Relaxed surfaces of Sr3ScCrO6 (R-3c)

Miller indices refer to the conventional cell with roughly a = 9.7 Å, c = 10.9 Å. A slab's termination, or an adsorbate's site, needn't be the most stable one. Unless it was free, the lattice is the bulk crystal's, which may come from another functional.

A (01-12) slab with Cr4Sc2Sr2O10 beyond the crystal's formula (Cr8O34Sc6Sr14, net moment 2 μB), relaxed in r2SCAN:
62
Lattice="6.6747 0 0 0 9.6929 0 0 0 29.1253" pbc="T T F"
O 4.81 6.511 7.278
Cr 4.534 8.23 7.477
Cr 6.453 5.672 7.865
O 5.907 9.096 8.174
O 1.522 6.025 8.539
O 3.382 8.647 8.851
O 5.968 4.676 9.435
Sr 3.984 6.093 9.711
Sr 1.096 8.313 9.654
Sc 4.871 9.631 9.928
Sc 1.187 4.846 10.125
O 6.52 0.974 10.57
O 2.928 3.884 10.583
O 5.498 8.109 11.041
O 1.966 6.422 11.246
Sr 5.191 3.157 11.462
Sr 1.866 1.81 11.719
O 4.101 0.668 11.761
O 0.702 4.177 12.098
Cr 6.02 0.03 12.257
Cr 2.587 4.839 12.362
O 4.437 5.506 12.563
O 1.176 9.102 12.559
Sr 3.329 7.946 12.826
Sr 6.632 6.621 12.86
O 6.485 1.557 13.406
O 3.17 3.285 13.435
O 5.568 8.787 13.97
O 2.221 5.739 14.075
Sr 4.151 1.305 14.53
Sr 0.708 3.541 14.595
Sc 4.098 4.85 14.567
Sc 0.761 9.689 14.559
O 2.637 8.801 15.05
O 5.965 5.752 15.156
O 1.688 1.561 15.691
O 5.048 3.289 15.719
Sr 1.529 6.593 16.299
Sr 4.901 7.919 16.265
O 3.683 5.437 16.566
O 0.421 9.033 16.562
Cr 2.271 0.007 16.764
Cr 5.513 4.816 16.868
O 4.156 0.669 17.027
Sr 2.993 3.036 17.406
O 0.757 4.178 17.364
Sr 6.342 1.69 17.663
O 2.893 8.117 17.879
O 6.035 6.43 18.085
O 1.931 0.962 18.543
O 5.013 3.872 18.555
Sc 3.671 0 19
Sc 6.662 4.908 19.198
Sr 0.874 8.446 19.415
Sr 3.763 6.226 19.471
O 5.565 0.17 19.69
O 1.476 5.892 20.274
O 3.337 8.514 20.586
O 5.626 5.444 20.951
Cr 5.081 8.867 21.26
Cr 0.325 6.309 21.649
O 0.048 8.028 21.848

A (01-12) slab with Cr4Sc2Sr2O8 beyond the crystal's formula (Cr8O32Sc6Sr14, net moment 2 μB), relaxed in r2SCAN:
60
Lattice="6.6747 0 0 0 9.6929 0 0 0 29.1253" pbc="T T F"
Cr 6.52 6.612 7.931
Cr 3.393 7.73 7.9
O 1.787 6.544 8.397
O 5.335 8.074 8.456
O 6.278 5.143 9.123
O 2.927 9.484 9.275
Sc 1.429 5.054 9.882
Sc 4.73 9.511 9.92
Sr 1.029 8.441 10.032
Sr 4.397 6.104 10.141
O 6.395 0.923 10.527
O 3.073 3.953 10.495
O 2.065 6.453 11.225
O 5.386 8.087 11.27
Sr 1.941 1.764 11.455
Sr 5.258 3.028 11.539
O 0.759 4.198 11.84
O 4.121 0.672 11.937
Cr 5.96 0.038 12.309
Cr 2.605 4.804 12.288
O 4.486 5.44 12.572
O 1.159 9.086 12.571
Sr 0.003 6.586 12.9
Sr 3.334 7.977 12.893
O 6.51 1.596 13.394
O 3.148 3.25 13.37
O 2.219 5.702 14.022
O 5.58 8.834 14.045
Sc 0.769 0.046 14.563
Sr 4.09 1.326 14.561
Sr 0.768 3.521 14.564
Sc 4.09 4.8 14.562
O 5.953 5.705 15.08
O 2.639 8.838 15.103
O 5.023 3.251 15.731
O 1.71 1.596 15.755
Sr 1.525 6.563 16.233
Sr 4.855 7.954 16.225
O 3.7 5.453 16.554
O 0.373 9.099 16.553
Cr 2.253 0.043 16.837
Cr 5.574 4.809 16.816
O 0.737 4.174 17.188
O 4.099 0.648 17.286
Sr 6.275 1.819 17.586
Sr 2.917 3.082 17.671
O 6.148 6.452 17.855
O 2.794 8.086 17.9
O 1.785 0.893 18.63
O 5.139 3.924 18.598
Sr 0.462 8.435 18.984
Sr 3.83 6.098 19.093
Sc 0.128 5.029 19.206
Sc 3.43 9.485 19.244
O 1.932 5.056 19.85
O 5.256 9.396 20.002
O 6.198 6.465 20.669
O 3.071 7.996 20.728
Cr 1.465 6.81 21.226
Cr 5.013 7.927 21.194

A (01-12) slab with Cr4Sr6O12 beyond the crystal's formula (Cr12O60Sc8Sr30), relaxed in r2SCAN:
110
Lattice="9.6929 0 0 0 13.3494 0 0 0 28.0343" pbc="T T F"
O 5.976 0.525 7.908
O 8.557 10.535 7.907
Sr 6.513 11.684 8.53
Sr 7.8 1.746 8.761
Sr 8.146 8.405 8.763
O 5.439 9.402 8.994
O 9.335 6.217 9.155
O 5.459 2.813 9.317
O 9.035 12.983 9.283
Cr 5.02 0.995 9.392
Cr 9.451 11.109 9.386
Cr 9.643 4.501 9.641
Cr 4.92 7.786 9.631
O 0.775 2.681 9.696
O 0.644 9.231 9.75
O 4.174 12.489 9.743
O 3.995 6.046 9.836
Sr 3.307 3.716 9.947
Sr 1.672 0.414 10.025
Sr 1.737 7.109 10.129
Sr 3.063 10.456 10.087
O 8.243 3.762 10.589
O 6.386 7.256 10.623
O 6.353 0.554 10.702
O 8.141 10.542 10.658
O 3.807 1.423 11.123
O 3.923 8.272 11.14
O 0.964 11.504 11.125
O 0.949 4.852 11.184
Sr 6.178 2.959 11.655
Sc 4.828 6.224 11.746
Sr 8.33 6.303 11.742
Sc 0.039 9.658 11.715
Sr 8.355 12.938 11.715
Sc 4.78 12.96 11.698
Sc 0.069 2.885 11.758
Sr 6.169 9.672 11.773
O 0.913 1.055 12.271
O 3.956 4.379 12.267
O 0.932 7.758 12.293
O 3.904 11.073 12.291
O 8.165 2.01 12.882
O 6.399 5.325 12.878
O 8.151 8.669 12.869
O 6.382 11.998 12.881
Sr 3.088 2.165 13.358
Sr 1.774 5.534 13.43
Sr 1.77 12.195 13.383
Sr 3.085 8.881 13.456
O 4.2 0.001 13.746
O 0.659 3.329 13.744
O 4.195 6.662 13.695
O 0.646 10.015 13.733
Cr 9.691 1.436 14.03
Cr 4.846 4.79 14.017
Cr 0.002 8.144 14.004
Cr 4.846 11.465 14.017
O 5.498 2.919 14.339
O 9.034 6.252 14.29
O 5.492 9.58 14.288
O 9.046 12.915 14.301
Sr 6.608 0.7 14.578
Sr 7.918 4.046 14.604
Sr 6.605 7.415 14.677
Sr 7.923 10.735 14.651
O 1.542 0.911 15.166
O 3.294 4.255 15.157
O 1.528 7.57 15.153
O 3.311 10.932 15.153
O 8.761 1.822 15.742
O 5.788 11.856 15.743
O 5.737 5.202 15.767
O 8.78 8.526 15.763
Sr 1.363 3.278 16.292
Sc 4.865 3.356 16.288
Sc 9.624 6.696 16.277
Sr 1.337 9.992 16.319
Sc 4.913 9.97 16.336
Sr 3.523 13.258 16.262
Sc 9.654 13.272 16.319
Sr 3.515 6.622 16.379
O 8.744 4.729 16.85
O 5.77 1.308 16.895
O 5.885 8.157 16.911
O 8.729 11.426 16.91
O 3.34 9.027 17.333
O 3.306 2.325 17.411
O 1.45 5.818 17.445
O 1.552 12.388 17.376
Sr 7.956 2.471 17.905
Sr 6.63 12.474 17.947
Sr 8.021 9.166 18.009
Sr 6.386 5.865 18.088
O 5.698 3.534 18.198
O 9.049 0.349 18.285
O 8.918 6.899 18.339
O 5.519 10.441 18.291
Cr 4.773 1.795 18.403
Cr 0.05 5.079 18.394
Cr 4.673 8.586 18.642
Cr 0.242 11.821 18.648
O 4.234 6.767 18.717
O 0.658 9.947 18.751
O 0.358 3.364 18.879
O 4.254 0.179 19.041
Sr 1.547 1.175 19.271
Sr 1.893 7.834 19.273
Sr 3.18 11.245 19.505
O 3.717 9.056 20.127
O 1.136 12.395 20.128

A (01-12) slab with Cr2Sr8O10 beyond the crystal's formula (Cr6O34Sc4Sr20, net moment 2 μB), relaxed in r2SCAN:
64
Lattice="6.6747 0 0 0 9.6929 0 0 0 29.1253" pbc="T T F"
Sr 4.259 6.02 7.89
Sr 0.976 8.27 7.897
O 3.322 3.874 8.38
O 2.205 6.543 8.844
O 5.537 7.986 8.827
Sr 2.061 1.954 9.353
Sr 5.257 3.07 9.553
O 4.142 0.696 9.831
O 0.76 4.141 9.84
Cr 2.585 4.843 9.935
Cr 5.876 9.612 10.004
O 1.168 9.108 10.144
O 4.51 5.494 10.279
Sr 0.047 6.504 10.604
Sr 3.37 7.973 10.572
O 6.517 1.502 11.098
O 3.17 3.309 11.167
O 2.246 5.791 11.729
O 5.64 8.725 11.707
Sc 0.797 0.003 12.239
Sr 4.109 1.306 12.318
Sr 0.785 3.54 12.299
Sc 4.08 4.874 12.27
O 5.957 5.769 12.835
O 2.642 8.795 12.806
O 1.705 1.546 13.423
O 5.05 3.296 13.418
Sr 1.517 6.618 13.938
Sr 4.864 7.908 13.944
O 3.699 5.479 14.284
O 0.371 9.066 14.253
Cr 2.248 0 14.563
Cr 5.585 4.846 14.563
O 0.797 4.214 14.842
O 4.125 0.627 14.872
Sr 6.306 1.784 15.182
Sr 2.978 3.074 15.187
O 6.12 6.397 15.707
O 2.79 8.147 15.702
O 1.853 0.898 16.32
O 5.213 3.924 16.291
Sr 3.71 6.153 16.827
Sr 0.386 8.387 16.807
Sc 0.416 4.819 16.855
Sc 3.698 9.69 16.886
O 5.53 0.968 17.418
O 2.249 3.902 17.397
O 1.325 6.384 17.959
O 4.653 8.191 18.028
Sr 4.448 3.189 18.521
Sr 1.125 1.72 18.553
O 6.66 4.199 18.847
O 3.327 0.584 18.981
Cr 5.294 0.081 19.121
Cr 1.911 4.85 19.191
O 3.735 5.552 19.285
O 0.353 8.997 19.294
Sr 5.913 6.623 19.573
Sr 2.434 7.739 19.772
O 5.633 1.707 20.299
O 2.291 3.15 20.281
O 1.173 5.819 20.746
Sr 3.519 1.423 21.229
Sr 0.236 3.673 21.236

A (01-12) slab with Cr2Sr4O4 beyond the crystal's formula (Cr6O28Sc4Sr16, net moment 2 μB), relaxed in r2SCAN:
54
Lattice="6.6747 0 0 0 9.6929 0 0 0 25.7756" pbc="T T F"
Sr 1.948 1.559 7.768
Sr 5.326 3.088 7.82
O 0.822 4.21 8.04
O 4.103 0.684 8.149
Cr 5.941 9.651 8.237
Cr 2.629 4.647 8.318
O 4.484 5.436 8.585
O 1.164 8.972 8.6
Sr 6.638 6.552 8.904
Sr 3.352 7.992 8.921
O 6.613 1.601 9.436
O 3.235 3.252 9.452
O 2.221 5.804 10.012
O 5.569 8.712 10.059
Sr 4.147 1.269 10.632
Sr 0.797 3.545 10.65
Sc 4.099 4.877 10.602
Sc 0.748 9.671 10.569
O 5.958 5.758 11.139
O 2.63 8.779 11.14
O 5.047 3.304 11.745
O 1.726 1.552 11.752
Sr 1.511 6.645 12.252
Sr 4.852 7.921 12.277
O 3.699 5.482 12.6
O 0.361 9.069 12.594
Cr 2.248 0 12.888
Cr 5.585 4.846 12.888
O 4.134 0.624 13.182
O 0.797 4.211 13.175
Sr 6.318 1.772 13.498
Sr 2.984 3.048 13.523
O 6.123 6.389 14.031
O 2.769 8.141 14.023
O 1.865 0.914 14.635
O 5.212 3.935 14.637
Sr 3.699 6.148 15.126
Sr 0.348 8.424 15.144
Sc 3.748 0.022 15.207
Sc 0.397 4.816 15.174
O 5.601 0.981 15.716
O 2.275 3.889 15.763
O 1.26 6.441 16.324
O 4.557 8.092 16.339
Sr 1.144 1.701 16.854
Sr 4.532 3.141 16.872
O 3.331 0.721 17.176
O 0.011 4.257 17.191
Cr 5.229 0.042 17.539
Cr 1.866 5.046 17.457
O 0.393 9.009 17.626
O 3.673 5.483 17.736
Sr 5.844 6.605 17.955
Sr 2.548 8.134 18.008

A (01-12) slab with Cr2Sr4O8 beyond the crystal's formula (Cr6O32Sc4Sr16, net moment 0.1 μB), relaxed in r2SCAN:
58
Lattice="6.6747 0 0 0 9.6929 0 0 0 28.0343" pbc="T T F"
O 6.151 5.975 7.953
O 2.814 8.564 7.955
Sr 1.724 6.465 8.628
Sr 5.063 8.067 8.632
O 3.808 5.359 9.285
O 0.472 9.184 9.285
Cr 5.648 5.078 9.388
Cr 2.311 9.459 9.387
O 4.093 0.67 9.733
O 0.759 4.176 9.734
Sr 6.306 1.724 10.099
Sr 2.969 3.124 10.099
O 6.121 6.394 10.654
O 2.783 8.145 10.653
O 1.884 0.975 11.142
O 5.222 3.87 11.142
Sc 3.722 0.039 11.729
Sc 0.385 4.808 11.728
Sr 3.742 6.155 11.74
Sr 0.405 8.384 11.74
O 5.6 0.92 12.277
O 2.263 3.926 12.278
O 1.335 6.385 12.879
O 4.671 8.154 12.879
Sr 1.16 1.774 13.406
Sr 4.497 3.073 13.406
O 3.34 0.644 13.739
O 0.002 4.203 13.739
Cr 5.222 0 14.017
Cr 1.884 4.846 14.017
O 3.767 5.49 14.296
O 0.429 9.049 14.295
Sr 5.946 6.619 14.628
Sr 2.609 7.919 14.628
O 5.773 1.539 15.156
O 2.434 3.307 15.156
O 1.505 5.767 15.757
O 4.844 8.773 15.758
Sr 3.364 1.309 16.294
Sr 0.027 3.538 16.295
Sc 3.383 4.885 16.306
Sc 0.047 9.654 16.305
O 5.222 5.823 16.893
O 1.885 8.718 16.892
O 0.985 1.547 17.381
O 4.323 3.299 17.38
Sr 0.799 6.569 17.936
Sr 4.137 7.969 17.935
O 3.009 5.517 18.3
O 6.351 9.022 18.301
Cr 1.458 0.234 18.647
Cr 4.796 4.615 18.646
O 3.297 0.509 18.749
O 6.636 4.334 18.749
Sr 5.381 1.626 19.403
Sr 2.044 3.228 19.407
O 0.955 1.129 20.079
O 4.292 3.718 20.081
